Relaxed structures from a DFT study of the Σ65 (810)[001] symmetric tilt grain boundary in fcc Al

They can include metastable forms and reference structures, such as a clean host or a free molecule. Learned potentials proposed many of the starting structures, and made any amorphous part.

One form of the boundary (Al234), relaxed in r2SCAN:
234
Lattice="7.9893 0 0 1.9973 16.103 0 0 0 29.592" pbc="T T T"
Al 3.005 10.254 0.115
Al 6.985 10.254 0.114
Al 4.997 8.207 0.38
Al 8.989 8.203 0.397
Al 2.999 6.151 0.707
Al 6.994 6.153 0.707
Al 1.003 4.144 1.021
Al 4.997 4.138 1.048
Al 3.002 2.204 1.353
Al 6.991 2.204 1.354
Al 1 0.285 1.561
Al 4.997 0.317 1.595
Al 5 14.479 1.73
Al 8.986 14.48 1.726
Al 3.002 12.514 1.868
Al 6.989 12.51 1.868
Al 8.99 10.5 2.032
Al 4.996 10.483 2.053
Al 3.01 8.457 2.267
Al 6.983 8.457 2.27
Al 1.001 6.375 2.602
Al 4.999 6.385 2.617
Al 2.995 4.36 3.078
Al 6.999 4.363 3.076
Al 1.001 2.423 3.415
Al 4.997 2.505 3.549
Al 3.013 0.584 3.723
Al 6.979 0.582 3.723
Al 2.999 14.724 3.792
Al 6.993 14.715 3.798
Al 4.995 12.733 3.862
Al 8.991 12.741 3.853
Al 2.999 10.73 3.955
Al 6.993 10.733 3.955
Al 8.992 8.686 4.118
Al 4.996 8.664 4.186
Al 2.991 6.667 4.427
Al 7.005 6.668 4.433
Al 1 4.541 5.078
Al 5.003 4.814 5.166
Al 1.002 0.805 5.806
Al 4.995 0.763 5.84
Al 4.99 14.863 5.846
Al 8.995 14.862 5.848
Al 3.059 2.823 5.853
Al 6.934 2.821 5.862
Al 4.996 10.869 5.888
Al 8.991 10.909 5.871
Al 3.001 12.862 5.859
Al 6.991 12.864 5.864
Al 2.959 8.893 5.968
Al 7.034 8.895 5.966
Al 1.009 6.848 6.304
Al 3.622 6.457 6.996
Al 6.39 6.465 7.011
Al 4.995 8.786 7.671
Al 8.989 8.986 7.807
Al 3.008 10.87 7.834
Al 6.981 10.87 7.835
Al 2.988 0.724 7.938
Al 6.999 0.727 7.942
Al 4.995 12.844 7.864
Al 8.99 12.844 7.865
Al 2.995 14.832 7.887
Al 6.993 14.832 7.896
Al 1.003 2.718 7.977
Al 4.991 2.683 8.072
Al 2.979 4.546 8.663
Al 7.004 4.535 8.664
Al 0.992 6.578 9.028
Al 4.992 6.573 9.289
Al 3.02 8.594 9.51
Al 6.967 8.592 9.509
Al 4.993 10.654 9.73
Al 8.989 10.727 9.79
Al 3.003 12.69 9.87
Al 6.984 12.688 9.872
Al 0.998 0.503 10.045
Al 4.995 14.664 9.951
Al 8.988 14.658 9.955
Al 4.993 0.5 10.057
Al 2.988 2.375 10.311
Al 6.997 2.372 10.317
Al 0.998 4.32 10.631
Al 4.992 4.287 10.671
Al 2.948 6.312 11.05
Al 7.035 6.311 11.052
Al 4.993 8.386 11.42
Al 8.987 8.376 11.365
Al 6.982 10.417 11.649
Al 3.003 10.417 11.65
Al 4.992 12.436 11.849
Al 8.988 12.458 11.873
Al 2.999 14.411 12.019
Al 6.986 14.408 12.023
Al 2.995 0.228 12.184
Al 6.991 0.223 12.186
Al 0.998 2.14 12.394
Al 4.993 2.132 12.407
Al 2.992 4.078 12.687
Al 6.994 4.08 12.686
Al 0.998 6.087 12.987
Al 4.991 6.084 12.963
Al 2.984 8.132 13.282
Al 7 8.131 13.284
Al 4.992 10.187 13.585
Al 8.986 10.178 13.564
Al 2.997 12.193 13.842
Al 6.984 12.194 13.84
Al 4.99 14.149 14.073
Al 8.987 14.154 14.079
Al 2.997 16.068 14.276
Al 6.987 16.067 14.278
Al 2.994 1.88 14.473
Al 6.99 1.886 14.465
Al 0.998 3.839 14.673
Al 4.992 3.845 14.676
Al 3.001 5.849 14.91
Al 6.982 5.849 14.911
Al 0.997 7.9 15.193
Al 4.989 7.896 15.176
Al 2.993 9.95 15.503
Al 6.988 9.952 15.503
Al 4.99 11.965 15.844
Al 8.984 11.959 15.817
Al 6.985 13.899 16.149
Al 2.995 13.899 16.15
Al 4.99 15.786 16.391
Al 8.986 15.818 16.357
Al 1.001 1.623 16.522
Al 4.987 1.624 16.526
Al 2.997 3.593 16.663
Al 6.985 3.589 16.664
Al 0.996 5.603 16.828
Al 4.991 5.62 16.849
Al 3.004 7.646 17.066
Al 6.977 7.646 17.063
Al 4.988 9.718 17.413
Al 8.986 9.728 17.398
Al 2.988 11.74 17.872
Al 6.992 11.743 17.874
Al 8.986 13.68 18.211
Al 4.989 13.598 18.345
Al 3.008 15.521 18.519
Al 6.974 15.519 18.519
Al 2.994 1.388 18.594
Al 6.987 1.379 18.588
Al 0.995 3.362 18.649
Al 4.992 3.37 18.658
Al 2.994 5.37 18.751
Al 6.987 5.373 18.751
Al 0.995 7.417 18.914
Al 4.99 7.439 18.982
Al 2.982 9.435 19.229
Al 6.995 9.436 19.223
Al 8.987 11.562 19.874
Al 4.983 11.289 19.961
Al 0.991 1.241 20.644
Al 4.997 1.24 20.642
Al 6.927 13.28 20.649
Al 4.992 15.34 20.636
Al 8.985 15.298 20.602
Al 2.996 3.239 20.66
Al 6.986 3.241 20.655
Al 0.996 5.193 20.667
Al 4.991 5.234 20.684
Al 3.053 13.282 20.658
Al 2.953 7.208 20.762
Al 7.027 7.21 20.764
Al 8.978 9.255 21.1
Al 3.596 9.638 21.807
Al 6.365 9.646 21.792
Al 4.991 7.317 22.467
Al 3.005 5.233 22.631
Al 6.979 5.233 22.63
Al 0.998 7.117 22.603
Al 2.994 1.271 22.692
Al 6.991 1.271 22.683
Al 0.997 3.259 22.661
Al 4.992 3.259 22.66
Al 2.987 15.376 22.738
Al 6.998 15.378 22.734
Al 8.984 13.385 22.773
Al 4.996 13.42 22.868
Al 2.982 11.568 23.46
Al 7.008 11.557 23.459
Al 8.995 9.525 23.824
Al 4.995 9.53 24.085
Al 3.019 7.511 24.305
Al 6.967 7.509 24.306
Al 4.994 5.449 24.526
Al 0.998 5.376 24.586
Al 4.992 1.439 24.747
Al 3.003 3.415 24.668
Al 6.984 3.413 24.666
Al 0.999 1.445 24.751
Al 8.989 15.6 24.841
Al 4.993 15.603 24.853
Al 2.99 13.731 25.113
Al 6.999 13.728 25.107
Al 8.989 11.783 25.427
Al 4.995 11.816 25.467
Al 2.952 9.792 25.848
Al 7.038 9.791 25.846
Al 1 7.727 26.161
Al 4.994 7.717 26.216
Al 3.005 5.686 26.445
Al 6.983 5.686 26.446
Al 4.995 3.666 26.645
Al 0.999 3.645 26.669
Al 3.001 1.695 26.819
Al 6.987 1.692 26.815
Al 2.996 15.88 26.982
Al 6.991 15.875 26.98
Al 4.994 13.971 27.203
Al 8.988 13.963 27.19
Al 2.993 12.023 27.482
Al 6.995 12.025 27.483
Al 4.995 10.018 27.759
Al 8.988 10.016 27.782
Al 2.986 7.972 28.08
Al 7.003 7.971 28.078
Al 1.001 5.925 28.36
Al 4.995 5.916 28.381
Al 3.002 3.909 28.636
Al 6.99 3.91 28.638
Al 1 1.949 28.875
Al 4.996 1.954 28.869
Al 2.999 0.036 29.074
Al 6.99 0.035 29.072
Al 2.996 14.217 29.261
Al 6.992 14.223 29.269
Al 4.995 12.258 29.472
Al 8.988 12.264 29.469

One form of the boundary (Al116), relaxed in r2SCAN:
116
Lattice="3.9947 0 0 -1.9973 16.103 0 0 0 29.3305" pbc="T T T"
Al 0.999 6.969 0.017
Al 2.996 5.035 0.253
Al 0.999 3.058 0.511
Al 2.996 1.031 0.787
Al -0.999 15.095 1.094
Al 0.999 13.072 1.377
Al -0.999 11.094 1.645
Al 0.999 9.161 1.882
Al 2.996 7.242 2.079
Al 0.999 5.29 2.259
Al 2.996 3.298 2.474
Al 0.999 1.274 2.71
Al 0.999 15.332 3.009
Al -0.999 13.305 3.33
Al 0.999 11.329 3.686
Al -0.999 9.423 3.962
Al 0.999 7.515 4.141
Al 2.996 5.552 4.257
Al 0.999 3.536 4.41
Al 2.996 1.5 4.621
Al -0.999 15.6 4.903
Al 0.999 13.54 5.257
Al -0.999 11.559 5.778
Al 0.999 9.705 6.131
Al 2.996 7.753 6.222
Al 2.996 3.779 6.317
Al 0.999 5.766 6.266
Al 0.999 1.713 6.499
Al 0.999 15.808 6.857
Al -0.999 13.892 7.032
Al 0.999 11.98 8.131
Al 2.996 1.933 8.277
Al 0.999 3.869 8.278
Al 2.996 5.849 8.28
Al 0.999 7.859 8.281
Al -0.999 9.926 8.292
Al -0.999 13.813 9.523
Al 0.999 15.761 9.653
Al 0.999 1.69 10.045
Al 2.996 3.763 10.239
Al 0.999 5.751 10.294
Al 2.996 7.736 10.347
Al 0.999 9.691 10.426
Al -0.999 11.527 10.808
Al 0.999 13.521 11.306
Al -0.999 15.571 11.629
Al 2.996 1.469 11.917
Al 0.999 3.51 12.143
Al 2.996 5.528 12.305
Al 0.999 7.49 12.424
Al -0.999 9.391 12.615
Al 0.999 11.303 12.874
Al -0.999 13.283 13.234
Al 0.999 15.31 13.536
Al 0.999 1.246 13.831
Al 2.996 3.269 14.079
Al 0.999 5.263 14.3
Al 2.996 7.214 14.488
Al 0.999 9.134 14.682
Al -0.999 11.068 14.918
Al 0.999 13.045 15.177
Al -0.999 15.072 15.452
Al 2.996 1.008 15.759
Al 0.999 3.031 16.042
Al 2.996 5.009 16.31
Al 0.999 6.942 16.548
Al -0.999 8.861 16.745
Al 0.999 10.813 16.924
Al -0.999 12.805 17.139
Al 0.999 14.829 17.376
Al 0.999 0.771 17.675
Al 2.996 2.798 17.995
Al 0.999 4.774 18.351
Al 2.996 6.68 18.627
Al 0.999 8.588 18.806
Al -0.999 10.551 18.922
Al 0.999 12.567 19.076
Al -0.999 14.603 19.286
Al 2.996 0.503 19.568
Al 0.999 2.563 19.923
Al 2.996 4.544 20.444
Al 0.999 6.398 20.796
Al -0.999 8.35 20.887
Al 0.999 10.337 20.931
Al -0.999 12.324 20.982
Al 0.999 14.39 21.164
Al 0.999 0.295 21.522
Al 2.996 2.211 21.697
Al 0.999 4.123 22.796
Al 0.999 8.244 22.947
Al -0.999 10.254 22.946
Al 0.999 12.234 22.943
Al -0.999 14.17 22.942
Al 2.996 6.177 22.957
Al 2.996 2.29 24.188
Al 0.999 0.342 24.319
Al 0.999 14.413 24.71
Al -0.999 12.34 24.905
Al -0.999 8.367 25.012
Al 0.999 10.352 24.96
Al 0.999 6.412 25.091
Al 2.996 4.576 25.473
Al 0.999 2.582 25.972
Al 2.996 0.532 26.294
Al -0.999 14.634 26.583
Al 0.999 12.593 26.808
Al -0.999 10.575 26.97
Al 0.999 8.613 27.089
Al 2.996 6.712 27.28
Al 0.999 4.8 27.54
Al 2.996 2.82 27.899
Al 0.999 0.793 28.202
Al 0.999 14.857 28.497
Al -0.999 12.834 28.744
Al 0.999 10.84 28.965
Al -0.999 8.889 29.153

One form of the boundary (Al222), relaxed in r2SCAN:
222
Lattice="7.9893 0 0 -1.9973 16.103 0 0 0 28.091" pbc="T T T"
Al -0.002 0.964 0.078
Al 3.995 0.961 0.083
Al 0.001 15.077 0.223
Al 3.992 15.069 0.216
Al 1.999 13.096 0.379
Al 5.989 13.092 0.392
Al -0.005 11.118 0.634
Al 3.999 11.117 0.63
Al 2 9.124 0.981
Al 5.989 9.132 0.965
Al -0.005 7.135 1.338
Al 3.997 7.133 1.338
Al 1.994 5.158 1.692
Al 5.993 5.17 1.7
Al -0.002 3.213 1.936
Al 3.995 3.218 1.937
Al 2 1.254 2.088
Al 5.989 1.256 2.09
Al 1.997 15.361 2.209
Al 5.99 15.379 2.187
Al 0.004 13.356 2.358
Al 3.987 13.358 2.36
Al 1.997 11.359 2.561
Al 5.99 11.356 2.603
Al -0.04 9.333 2.934
Al 4.03 9.333 2.932
Al 1.996 7.314 3.35
Al 5.99 7.348 3.382
Al -0.007 5.386 3.749
Al 4 5.382 3.748
Al 1.995 3.488 4.019
Al 5.993 3.491 4.027
Al 0 1.515 4.115
Al 3.995 1.518 4.115
Al 5.99 13.671 4.239
Al 0.006 15.631 4.179
Al 3.988 15.632 4.182
Al 1.996 13.606 4.296
Al 0.019 11.574 4.496
Al 3.973 11.572 4.496
Al 1.996 9.574 4.734
Al 5.989 9.584 4.961
Al -0.027 7.562 5.349
Al 4.019 7.56 5.342
Al 1.998 5.696 5.985
Al -0.005 3.711 6.112
Al 3.999 3.708 6.11
Al 5.99 5.715 6.069
Al 1.995 1.69 6.155
Al 5.994 1.691 6.162
Al 5.991 11.947 6.224
Al 0.011 13.822 6.203
Al 3.982 13.822 6.203
Al 1.998 15.797 6.179
Al 5.992 15.792 6.177
Al 1.997 11.749 6.353
Al 3.376 9.426 7.046
Al 0.634 9.425 7.052
Al 5.997 9.807 7.714
Al -0.038 11.849 8.069
Al 4.033 11.85 8.07
Al 1.997 13.817 8.148
Al -0.004 1.714 8.186
Al 4 1.715 8.188
Al 1.999 3.735 8.206
Al 5.991 3.769 8.233
Al 0.053 5.794 8.214
Al 3.943 5.794 8.215
Al 5.991 13.857 8.165
Al 0.003 15.812 8.173
Al 3.993 15.81 8.176
Al 2 7.796 8.901
Al 5.993 7.536 8.988
Al -0.017 9.647 9.627
Al 4.013 9.648 9.625
Al 1.997 11.621 9.868
Al 5.992 11.643 9.927
Al 0 13.671 10.084
Al 3.992 13.671 10.086
Al 1.999 1.564 10.222
Al 5.993 1.569 10.227
Al 1.998 15.669 10.163
Al 5.993 15.678 10.175
Al 0.014 3.551 10.303
Al 3.983 3.553 10.305
Al 1.998 5.493 10.501
Al 5.993 5.412 10.615
Al -0.004 7.366 10.99
Al 3.999 7.366 10.988
Al 1.998 9.382 11.456
Al 5.991 9.376 11.485
Al 0.008 11.415 11.808
Al 3.988 11.415 11.81
Al 1.996 13.412 11.998
Al 5.992 13.424 12.013
Al 0.004 15.427 12.147
Al 3.991 15.431 12.146
Al 3.992 1.317 12.247
Al 0.005 1.32 12.258
Al 1.997 3.293 12.389
Al 5.993 3.262 12.419
Al 0.004 5.21 12.65
Al 3.991 5.213 12.654
Al 2 7.172 13.017
Al 5.99 7.172 13.036
Al 0.004 9.17 13.407
Al 3.993 9.169 13.408
Al 1.997 11.17 13.739
Al 5.994 11.169 13.737
Al 0.003 13.154 13.974
Al 3.993 13.16 13.971
Al 1.997 15.142 14.128
Al 5.994 15.139 14.123
Al 2 1.034 14.261
Al 5.991 1.026 14.268
Al 0.003 3.011 14.438
Al 3.993 3.007 14.424
Al 1.993 4.986 14.676
Al 5.997 4.985 14.679
Al 0.003 6.971 15.01
Al 3.992 6.979 15.026
Al 1.995 8.97 15.383
Al 5.997 8.968 15.384
Al -0.001 10.933 15.745
Al 3.998 10.945 15.737
Al 1.997 12.885 15.982
Al 5.994 12.89 15.982
Al 0.003 14.847 16.135
Al 3.992 14.849 16.133
Al 0.002 0.724 16.233
Al 3.995 0.742 16.255
Al 2.005 2.745 16.406
Al 5.988 2.747 16.403
Al 0.002 4.747 16.648
Al 3.995 4.744 16.607
Al 1.962 6.77 16.978
Al 6.032 6.77 16.98
Al 0.002 8.755 17.427
Al 3.996 8.789 17.395
Al 1.992 10.721 17.794
Al 5.999 10.717 17.794
Al -0.001 12.612 18.072
Al 3.997 12.615 18.065
Al 2.004 0.471 18.227
Al 5.986 0.472 18.225
Al 1.997 14.585 18.16
Al 5.992 14.588 18.161
Al 0.002 2.432 18.284
Al 3.996 2.497 18.342
Al 2.019 4.531 18.541
Al 5.973 4.529 18.542
Al 3.996 6.529 18.78
Al 0.003 6.519 19.006
Al 1.973 8.543 19.387
Al 6.019 8.541 19.395
Al 3.994 10.407 20.03
Al 0.002 10.388 20.114
Al 0 0.311 20.223
Al 3.994 0.306 20.225
Al 2.01 2.281 20.248
Al 5.981 2.281 20.248
Al 1.993 12.395 20.156
Al 5.997 12.392 20.158
Al -0.002 14.412 20.207
Al 3.997 14.413 20.201
Al 0.001 4.156 20.27
Al 3.995 4.354 20.398
Al 2.616 6.677 21.092
Al 5.358 6.678 21.098
Al -0.005 6.296 21.759
Al 1.959 4.253 22.116
Al 6.03 4.254 22.114
Al 1.999 0.293 22.221
Al 5.989 0.291 22.218
Al 0.001 2.246 22.211
Al 3.995 2.286 22.194
Al 1.992 14.388 22.234
Al 5.996 14.389 22.232
Al 2.049 10.309 22.261
Al 5.939 10.309 22.26
Al 0.001 12.334 22.279
Al 3.993 12.368 22.251
Al 3.992 8.307 22.946
Al -0.001 8.567 23.034
Al 1.979 6.455 23.671
Al 6.009 6.456 23.673
Al 3.995 4.482 23.913
Al 0 4.46 23.973
Al 2 2.432 24.132
Al 5.992 2.432 24.129
Al -0.001 0.425 24.22
Al 3.994 0.434 24.208
Al 5.978 12.552 24.348
Al -0.001 14.534 24.273
Al 3.993 14.539 24.268
Al 2.009 12.55 24.35
Al 3.994 10.61 24.546
Al -0.001 10.691 24.66
Al 1.993 8.737 25.033
Al 5.996 8.737 25.036
Al 0.001 6.727 25.53
Al 3.994 6.721 25.502
Al 2.004 4.688 25.855
Al 5.984 4.688 25.854
Al 3.996 2.691 26.043
Al 0 2.679 26.058
Al 2.001 0.672 26.191
Al 5.988 0.676 26.192
Al 2 14.786 26.293
Al 5.987 14.783 26.304
Al 3.995 12.81 26.434
Al -0.001 12.841 26.465
Al 2.001 10.89 26.699
Al 5.988 10.893 26.696
Al 0.002 8.931 27.082
Al 3.992 8.931 27.062
Al 1.999 6.934 27.454
Al 5.988 6.933 27.453
Al -0.002 4.934 27.782
Al 3.995 4.933 27.785
Al 1.999 2.943 28.017
Al 5.989 2.949 28.019

One form of the boundary (Al112), relaxed in r2SCAN:
112
Lattice="3.9947 0 0 -1.9973 16.103 0 0 0 28.3798" pbc="T T T"
Al 0.999 11.138 0.135
Al -0.999 9.183 0.313
Al 0.999 7.209 0.464
Al 2.996 5.225 0.637
Al 0.999 3.234 0.858
Al 2.996 1.225 1.165
Al -0.999 15.315 1.507
Al 0.999 13.324 1.907
Al -0.999 11.395 2.186
Al 0.999 9.465 2.356
Al 2.996 7.487 2.456
Al 0.999 5.477 2.595
Al 2.996 3.46 2.802
Al 0.999 1.477 3.088
Al 0.999 15.535 3.449
Al -0.999 13.537 4.001
Al 0.999 11.678 4.347
Al -0.999 9.708 4.424
Al 2.996 5.733 4.515
Al 0.999 7.714 4.469
Al 0.999 3.679 4.695
Al 2.996 1.675 5.068
Al -0.999 15.861 5.232
Al 2.996 3.908 6.48
Al 0.999 5.83 6.48
Al 2.996 7.803 6.48
Al 0.999 9.819 6.48
Al -0.999 11.893 6.48
Al 0.999 13.961 6.48
Al -0.999 15.861 7.728
Al 2.996 1.675 7.892
Al 0.999 3.679 8.264
Al 2.996 5.733 8.445
Al 0.999 7.714 8.491
Al -0.999 9.708 8.536
Al 0.999 11.678 8.612
Al -0.999 13.537 8.958
Al 0.999 15.535 9.511
Al 0.999 1.477 9.872
Al 2.996 3.46 10.157
Al 0.999 5.477 10.364
Al 2.996 7.487 10.503
Al 0.999 9.465 10.604
Al -0.999 11.395 10.774
Al 0.999 13.324 11.053
Al -0.999 15.315 11.453
Al 2.996 1.225 11.794
Al 0.999 3.234 12.101
Al 2.996 5.225 12.322
Al 0.999 7.209 12.496
Al -0.999 9.183 12.646
Al 0.999 11.138 12.825
Al -0.999 13.101 13.077
Al 0.999 15.095 13.404
Al 0.999 1.008 13.745
Al 2.996 3.002 14.073
Al 0.999 4.965 14.325
Al 2.996 6.92 14.503
Al 0.999 8.894 14.654
Al -0.999 10.878 14.827
Al 0.999 12.869 15.048
Al -0.999 14.878 15.355
Al 2.996 0.788 15.697
Al 0.999 2.779 16.097
Al 2.996 4.708 16.376
Al 0.999 6.638 16.546
Al -0.999 8.616 16.646
Al 0.999 10.626 16.785
Al -0.999 12.643 16.992
Al 0.999 14.626 17.278
Al 0.999 0.567 17.639
Al 2.996 2.566 18.191
Al 0.999 4.425 18.537
Al 2.996 6.395 18.613
Al 0.999 8.389 18.659
Al -0.999 10.37 18.705
Al 0.999 12.424 18.885
Al -0.999 14.428 19.258
Al 2.996 0.242 19.422
Al 0.999 2.142 20.67
Al 2.996 4.21 20.67
Al 0.999 6.284 20.67
Al -0.999 8.3 20.67
Al 0.999 10.273 20.67
Al -0.999 12.195 20.67
Al 2.996 0.242 21.918
Al -0.999 14.428 22.081
Al 0.999 12.424 22.454
Al -0.999 10.37 22.634
Al 2.996 6.395 22.726
Al 0.999 8.389 22.681
Al 0.999 4.425 22.802
Al 2.996 2.566 23.148
Al 0.999 0.567 23.7
Al 0.999 14.626 24.062
Al -0.999 12.643 24.347
Al 0.999 10.626 24.554
Al -0.999 8.616 24.693
Al 0.999 6.638 24.793
Al 2.996 4.708 24.964
Al 0.999 2.779 25.243
Al 2.996 0.788 25.643
Al -0.999 14.878 25.984
Al 0.999 12.869 26.291
Al -0.999 10.878 26.512
Al 0.999 8.894 26.686
Al 2.996 6.92 26.836
Al 0.999 4.965 27.015
Al 2.996 3.002 27.267
Al 0.999 1.008 27.594
Al 0.999 15.095 27.935
Al -0.999 13.101 28.263

One form of the boundary (Al118), relaxed in r2SCAN:
118
Lattice="3.9947 0 0 -1.9973 16.103 0 0 0 29.7937" pbc="T T T"
Al 2.996 5.038 0.215
Al 0.999 3.054 0.485
Al 2.996 1.017 0.771
Al -0.999 15.066 1.046
Al 0.999 13.026 1.323
Al -0.999 11.046 1.581
Al 0.999 9.122 1.832
Al 2.996 7.219 2.042
Al 0.999 5.292 2.235
Al 2.996 3.304 2.436
Al 0.999 1.264 2.672
Al 0.999 15.308 2.945
Al -0.999 13.266 3.261
Al 0.999 11.28 3.629
Al -0.999 9.37 3.916
Al 0.999 7.492 4.149
Al 2.996 5.55 4.269
Al 0.999 3.565 4.382
Al 2.996 1.51 4.561
Al -0.999 15.56 4.815
Al 0.999 13.493 5.204
Al -0.999 11.504 5.67
Al 0.999 9.689 6.155
Al 0.999 5.758 6.315
Al 2.996 7.738 6.251
Al 0.999 1.786 6.417
Al 2.996 3.768 6.359
Al 0.999 15.776 6.642
Al -0.999 13.708 7.091
Al 2.996 1.885 8.348
Al 0.999 3.854 8.349
Al 2.996 5.848 8.347
Al 0.999 7.878 8.344
Al -0.999 9.956 8.313
Al -0.999 16.075 8.344
Al 0.999 11.979 8.767
Al -0.999 13.817 9.695
Al 0.999 15.825 10.079
Al 0.999 1.797 10.283
Al 2.996 3.78 10.337
Al 0.999 5.768 10.381
Al 2.996 7.75 10.43
Al 0.999 9.678 10.557
Al -0.999 11.517 10.994
Al 0.999 13.51 11.511
Al -0.999 15.592 11.915
Al 2.996 1.538 12.154
Al 0.999 3.582 12.317
Al 2.996 5.564 12.425
Al 0.999 7.504 12.547
Al -0.999 9.393 12.76
Al 0.999 11.297 13.081
Al -0.999 13.283 13.436
Al 0.999 15.328 13.771
Al 0.999 1.291 14.045
Al 2.996 3.326 14.265
Al 0.999 5.312 14.464
Al 2.996 7.239 14.647
Al 0.999 9.139 14.863
Al -0.999 11.065 15.112
Al 0.999 13.049 15.382
Al -0.999 15.086 15.668
Al 2.996 1.037 15.943
Al 0.999 3.077 16.22
Al 2.996 5.057 16.478
Al 0.999 6.981 16.728
Al -0.999 8.884 16.939
Al 0.999 10.811 17.132
Al -0.999 12.799 17.333
Al 0.999 14.839 17.569
Al 0.999 0.795 17.842
Al 2.996 2.837 18.158
Al 0.999 4.823 18.526
Al 2.996 6.733 18.813
Al 0.999 8.611 19.046
Al -0.999 10.553 19.166
Al 0.999 12.538 19.279
Al -0.999 14.593 19.458
Al 2.996 0.543 19.711
Al 0.999 2.61 20.101
Al 2.996 4.599 20.567
Al 0.999 6.414 21.052
Al -0.999 8.365 21.148
Al 0.999 10.345 21.211
Al -0.999 12.335 21.256
Al 0.999 14.317 21.314
Al 0.999 0.327 21.539
Al 2.996 2.395 21.988
Al 2.996 0.028 23.241
Al 2.996 6.147 23.21
Al 0.999 8.225 23.241
Al -0.999 10.255 23.243
Al 0.999 12.249 23.246
Al -0.999 14.218 23.245
Al 0.999 4.124 23.664
Al 2.996 2.286 24.592
Al 0.999 0.278 24.976
Al -0.999 12.323 25.234
Al 0.999 14.306 25.18
Al -0.999 8.353 25.327
Al 0.999 10.335 25.278
Al 0.999 6.425 25.454
Al 2.996 4.586 25.891
Al 0.999 2.593 26.408
Al 2.996 0.511 26.812
Al -0.999 14.565 27.051
Al 0.999 12.521 27.214
Al -0.999 10.539 27.322
Al 0.999 8.599 27.444
Al 2.996 6.71 27.657
Al 0.999 4.806 27.978
Al 2.996 2.82 28.333
Al 0.999 0.775 28.668
Al 0.999 14.812 28.942
Al -0.999 12.777 29.162
Al 0.999 10.791 29.361
Al -0.999 8.864 29.544
Al 0.999 6.964 29.76
